Relaxed structures from a DFT study of MoOCl4 adsorbed on Mo(110) precovered with 5.3 Cl per nm²

They can include metastable forms and reference structures, such as a clean host or a free molecule. Learned potentials proposed many of the starting structures, and made any amorphous part.

A slab (Cl10Mo65O), relaxed in rev-vdW-DF2 with the first 32 atoms held:
76
Lattice="10.9074 0 0 -3.6358 10.2836 0 0 0 25" pbc="T T F"
Mo 0 0 6
Mo 2.727 0 6
Mo 5.454 0 6
Mo 8.181 0 6
Mo -0.909 2.571 6
Mo 1.818 2.571 6
Mo 4.545 2.571 6
Mo 7.272 2.571 6
Mo -1.818 5.142 6
Mo 0.909 5.142 6
Mo 3.636 5.142 6
Mo 6.363 5.142 6
Mo -2.727 7.713 6
Mo 0 7.713 6
Mo 2.727 7.713 6
Mo 5.454 7.713 6
Mo 0.909 1.285 8.226
Mo 3.636 1.285 8.226
Mo 6.363 1.285 8.226
Mo 9.089 1.285 8.226
Mo 0 3.856 8.226
Mo 2.727 3.856 8.226
Mo 5.454 3.856 8.226
Mo 8.181 3.856 8.226
Mo -0.909 6.427 8.226
Mo 1.818 6.427 8.226
Mo 4.545 6.427 8.226
Mo 7.272 6.427 8.226
Mo -1.818 8.998 8.226
Mo 0.909 8.998 8.226
Mo 3.636 8.998 8.226
Mo 6.363 8.998 8.226
Mo 7.289 2.551 10.442
Mo 6.348 5.109 10.411
Mo 0.889 5.162 10.435
Mo 2.736 7.719 10.438
Mo -0.892 10.267 10.426
Mo 1.814 10.279 10.441
Mo 0.01 0.003 10.498
Mo 8.192 0.024 10.471
Mo 4.559 2.544 10.503
Mo 1.821 2.568 10.463
Mo 9.993 2.572 10.522
Mo -1.81 5.137 10.481
Mo 3.627 5.158 10.474
Mo -2.726 7.72 10.456
Mo -0.006 7.697 10.461
Mo 5.433 7.721 10.453
Mo 7.203 6.429 12.502
Mo 0.9 9.041 12.524
Mo 1.06 1.224 12.585
Mo 5.441 3.847 12.603
Mo 2.675 3.904 12.563
Mo 3.686 8.955 12.583
Mo 6.481 1.247 12.693
Mo 3.647 1.322 12.719
Mo 8.116 3.837 12.672
Mo 0.125 3.851 12.713
Mo -0.954 6.441 12.733
Mo 1.786 6.428 12.712
Mo 4.532 6.432 12.672
Mo -1.79 9.003 12.743
Mo 6.36 9.037 12.712
Mo 9.138 1.332 12.756
O 8.482 5.512 13.879
Cl 5.024 0.196 14.526
Cl 0.004 2.109 14.581
Cl 3.807 3.136 14.58
Cl 0.381 5.59 14.636
Cl 3.174 7.492 14.564
Cl 7.733 2.223 14.657
Mo 7.842 7.358 14.736
Cl 5.821 5.783 14.777
Cl -1.418 9.048 15.155
Cl 6.238 9.114 15.206
Cl 8.272 6.495 16.89

A slab (Cl10Mo65O, net moment 0.8 μB), relaxed in rev-vdW-DF2 with the first 32 atoms held:
76
Lattice="10.9074 0 0 -3.6358 10.2836 0 0 0 25" pbc="T T F"
Mo 0 0 6
Mo 2.727 0 6
Mo 5.454 0 6
Mo 8.181 0 6
Mo -0.909 2.571 6
Mo 1.818 2.571 6
Mo 4.545 2.571 6
Mo 7.272 2.571 6
Mo -1.818 5.142 6
Mo 0.909 5.142 6
Mo 3.636 5.142 6
Mo 6.363 5.142 6
Mo -2.727 7.713 6
Mo 0 7.713 6
Mo 2.727 7.713 6
Mo 5.454 7.713 6
Mo 0.909 1.285 8.226
Mo 3.636 1.285 8.226
Mo 6.363 1.285 8.226
Mo 9.089 1.285 8.226
Mo 0 3.856 8.226
Mo 2.727 3.856 8.226
Mo 5.454 3.856 8.226
Mo 8.181 3.856 8.226
Mo -0.909 6.427 8.226
Mo 1.818 6.427 8.226
Mo 4.545 6.427 8.226
Mo 7.272 6.427 8.226
Mo -1.818 8.998 8.226
Mo 0.909 8.998 8.226
Mo 3.636 8.998 8.226
Mo 6.363 8.998 8.226
Mo 9.991 2.539 10.43
Mo 0.925 5.168 10.39
Mo 6.352 5.151 10.449
Mo -2.728 7.718 10.433
Mo 2.739 7.728 10.417
Mo 4.559 10.274 10.436
Mo -0.001 0.005 10.495
Mo 2.724 0.001 10.499
Mo 1.804 2.569 10.452
Mo 4.538 2.574 10.46
Mo 7.271 2.576 10.482
Mo 3.651 5.122 10.494
Mo -1.827 5.168 10.462
Mo -0.001 7.726 10.516
Mo 5.453 7.706 10.481
Mo 1.824 10.265 10.48
Mo 0.065 3.946 12.53
Mo 3.556 1.318 12.608
Mo 6.403 1.266 12.57
Mo 8.177 3.85 12.581
Mo -0.965 6.443 12.643
Mo 1.82 6.373 12.641
Mo 4.473 6.42 12.562
Mo 6.431 8.985 12.559
Mo 0.821 1.335 12.742
Mo 2.8 3.738 12.737
Mo 5.467 3.831 12.747
Mo 7.297 6.395 12.7
Mo -1.884 8.985 12.726
Mo 0.999 8.959 12.65
Mo 3.633 9.044 12.692
Mo 9.055 1.313 12.752
O 0.376 5.488 13.889
Cl -0.273 9.941 14.498
Cl 5.669 5.671 14.577
Cl 2.311 7.946 14.594
Cl 5.243 9.71 14.579
Cl 5.594 2.197 14.679
Cl -2.202 7.264 14.653
Cl 8.837 2.838 14.789
Mo 0.446 3.409 14.855
Cl 2.723 4.048 15.179
Cl 0.8 1.124 15.313
Cl -0.262 4.523 16.803

A slab (Cl10Mo65O), relaxed in rev-vdW-DF2 with the first 32 atoms held:
76
Lattice="10.9074 0 0 -3.6358 10.2836 0 0 0 25" pbc="T T F"
Mo 0 0 6
Mo 2.727 0 6
Mo 5.454 0 6
Mo 8.181 0 6
Mo -0.909 2.571 6
Mo 1.818 2.571 6
Mo 4.545 2.571 6
Mo 7.272 2.571 6
Mo -1.818 5.142 6
Mo 0.909 5.142 6
Mo 3.636 5.142 6
Mo 6.363 5.142 6
Mo -2.727 7.713 6
Mo 0 7.713 6
Mo 2.727 7.713 6
Mo 5.454 7.713 6
Mo 0.909 1.285 8.226
Mo 3.636 1.285 8.226
Mo 6.363 1.285 8.226
Mo 9.089 1.285 8.226
Mo 0 3.856 8.226
Mo 2.727 3.856 8.226
Mo 5.454 3.856 8.226
Mo 8.181 3.856 8.226
Mo -0.909 6.427 8.226
Mo 1.818 6.427 8.226
Mo 4.545 6.427 8.226
Mo 7.272 6.427 8.226
Mo -1.818 8.998 8.226
Mo 0.909 8.998 8.226
Mo 3.636 8.998 8.226
Mo 6.363 8.998 8.226
Mo 2.763 0.011 10.448
Mo 8.198 0.012 10.408
Mo 0.9 5.139 10.394
Mo 6.35 5.121 10.449
Mo 3.603 5.166 10.419
Mo 2.726 7.713 10.45
Mo 1.802 2.565 10.463
Mo 4.555 2.556 10.464
Mo 7.291 2.558 10.511
Mo 9.99 2.574 10.467
Mo 9.085 5.142 10.513
Mo -2.719 7.707 10.463
Mo 0.024 7.719 10.491
Mo 5.43 7.709 10.46
Mo -3.635 10.281 10.477
Mo 1.861 10.263 10.472
Mo 5.325 3.922 12.507
Mo 3.763 1.222 12.582
Mo 0.97 1.295 12.636
Mo 2.753 3.776 12.63
Mo 0.075 3.887 12.595
Mo 1.742 6.202 12.602
Mo 7.174 6.433 12.586
Mo -1.759 9.015 12.625
Mo 3.827 9.166 12.586
Mo 9.104 1.231 12.652
Mo 6.327 1.367 12.743
Mo 4.526 6.497 12.695
Mo 0.918 8.95 12.688
Mo 6.519 9.038 12.723
Mo 8.217 3.84 12.825
Mo -0.986 6.417 12.772
O 8.447 5.588 13.979
Cl 2.646 7.771 14.321
Cl 9.758 2.77 14.522
Cl 7.601 0.331 14.609
Cl 2.545 2.132 14.57
Cl 6.389 3.208 14.574
Cl 0.436 5.508 14.638
Mo 8.122 7.577 14.674
Cl 5.812 6.53 14.906
Cl -0.631 8.937 14.869
Cl 7.005 9.673 15.149
Cl -2.436 6.948 16.92

A slab (Cl10Mo65O), relaxed in rev-vdW-DF2 with the first 32 atoms held:
76
Lattice="10.9074 0 0 -3.6358 10.2836 0 0 0 25" pbc="T T F"
Mo 0 0 6
Mo 2.727 0 6
Mo 5.454 0 6
Mo 8.181 0 6
Mo -0.909 2.571 6
Mo 1.818 2.571 6
Mo 4.545 2.571 6
Mo 7.272 2.571 6
Mo -1.818 5.142 6
Mo 0.909 5.142 6
Mo 3.636 5.142 6
Mo 6.363 5.142 6
Mo -2.727 7.713 6
Mo 0 7.713 6
Mo 2.727 7.713 6
Mo 5.454 7.713 6
Mo 0.909 1.285 8.226
Mo 3.636 1.285 8.226
Mo 6.363 1.285 8.226
Mo 9.089 1.285 8.226
Mo 0 3.856 8.226
Mo 2.727 3.856 8.226
Mo 5.454 3.856 8.226
Mo 8.181 3.856 8.226
Mo -0.909 6.427 8.226
Mo 1.818 6.427 8.226
Mo 4.545 6.427 8.226
Mo 7.272 6.427 8.226
Mo -1.818 8.998 8.226
Mo 0.909 8.998 8.226
Mo 3.636 8.998 8.226
Mo 6.363 8.998 8.226
Mo 8.162 0.025 10.423
Mo 7.285 2.564 10.408
Mo 9.989 2.57 10.417
Mo -0.002 7.709 10.421
Mo 2.728 7.699 10.442
Mo 1.808 10.276 10.432
Mo 1.804 2.584 10.458
Mo 4.529 2.59 10.499
Mo 0.906 5.131 10.482
Mo 3.667 5.129 10.483
Mo 6.364 5.132 10.508
Mo 9.075 5.137 10.476
Mo -2.708 7.686 10.491
Mo 5.467 7.71 10.458
Mo -3.623 10.282 10.483
Mo -0.889 10.275 10.485
Mo 1.86 6.428 12.533
Mo 6.297 9.043 12.524
Mo 6.361 1.231 12.617
Mo 0.855 1.312 12.551
Mo 0.044 3.832 12.605
Mo 8.201 3.763 12.617
Mo 3.679 8.935 12.642
Mo 3.567 1.261 12.662
Mo 9.07 1.301 12.713
Mo 5.5 3.812 12.665
Mo 4.58 6.429 12.726
Mo -0.799 6.526 12.679
Mo 7.314 6.494 12.701
Mo -1.79 9 12.714
Mo 0.922 8.954 12.667
Mo 2.717 3.839 12.787
O 4.96 0.299 13.839
Cl 8.744 5.371 14.476
Cl 2.086 0.523 14.57
Cl 4.27 4.758 14.589
Cl 0.74 7.267 14.607
Cl 7.41 8.22 14.556
Mo 7.367 0.241 14.716
Cl 6.773 2.755 14.733
Cl 1.152 3.8 14.796
Cl 4.069 8.069 14.991
Cl 9.587 0.972 15.166
Cl 6.219 0.238 16.761

A slab (Cl6Mo64), relaxed in rev-vdW-DF2 with the first 32 atoms held:
70
Lattice="10.9074 0 0 -3.6358 10.2836 0 0 0 25" pbc="T T F"
Mo 0 0 6
Mo 2.727 0 6
Mo 5.454 0 6
Mo 8.181 0 6
Mo -0.909 2.571 6
Mo 1.818 2.571 6
Mo 4.545 2.571 6
Mo 7.272 2.571 6
Mo -1.818 5.142 6
Mo 0.909 5.142 6
Mo 3.636 5.142 6
Mo 6.363 5.142 6
Mo -2.727 7.713 6
Mo 0 7.713 6
Mo 2.727 7.713 6
Mo 5.454 7.713 6
Mo 0.909 1.285 8.226
Mo 3.636 1.285 8.226
Mo 6.363 1.285 8.226
Mo 9.089 1.285 8.226
Mo 0 3.856 8.226
Mo 2.727 3.856 8.226
Mo 5.454 3.856 8.226
Mo 8.181 3.856 8.226
Mo -0.909 6.427 8.226
Mo 1.818 6.427 8.226
Mo 4.545 6.427 8.226
Mo 7.272 6.427 8.226
Mo -1.818 8.998 8.226
Mo 0.909 8.998 8.226
Mo 3.636 8.998 8.226
Mo 6.363 8.998 8.226
Mo 0.892 5.151 10.438
Mo 6.382 5.154 10.421
Mo -2.723 7.713 10.441
Mo 0.003 7.671 10.447
Mo -0.899 10.261 10.429
Mo 1.81 10.272 10.44
Mo 8.167 0.027 10.456
Mo 10.89 0.015 10.475
Mo 1.815 2.566 10.472
Mo 4.556 2.552 10.498
Mo 7.276 2.565 10.481
Mo 9.987 2.569 10.515
Mo -1.802 5.135 10.47
Mo 3.631 5.151 10.472
Mo 2.73 7.715 10.457
Mo 5.445 7.725 10.468
Mo 0.872 9.046 12.542
Mo 1.05 1.212 12.605
Mo 2.659 3.917 12.568
Mo 5.392 3.888 12.643
Mo 8.041 3.915 12.612
Mo 4.642 6.375 12.608
Mo 7.28 6.412 12.601
Mo -0.977 6.472 12.609
Mo -1.825 8.993 12.585
Mo 3.667 8.953 12.633
Mo 6.363 9.019 12.577
Mo 6.447 1.137 12.682
Mo 0.043 3.873 12.704
Mo 1.819 6.443 12.711
Mo 3.606 1.33 12.753
Mo 9.125 1.272 12.754
Cl 4.905 0.154 14.577
Cl -0.056 2.096 14.577
Cl 7.675 2.323 14.566
Cl 3.883 3.223 14.591
Cl 0.209 5.667 14.593
Cl 3.422 7.28 14.569
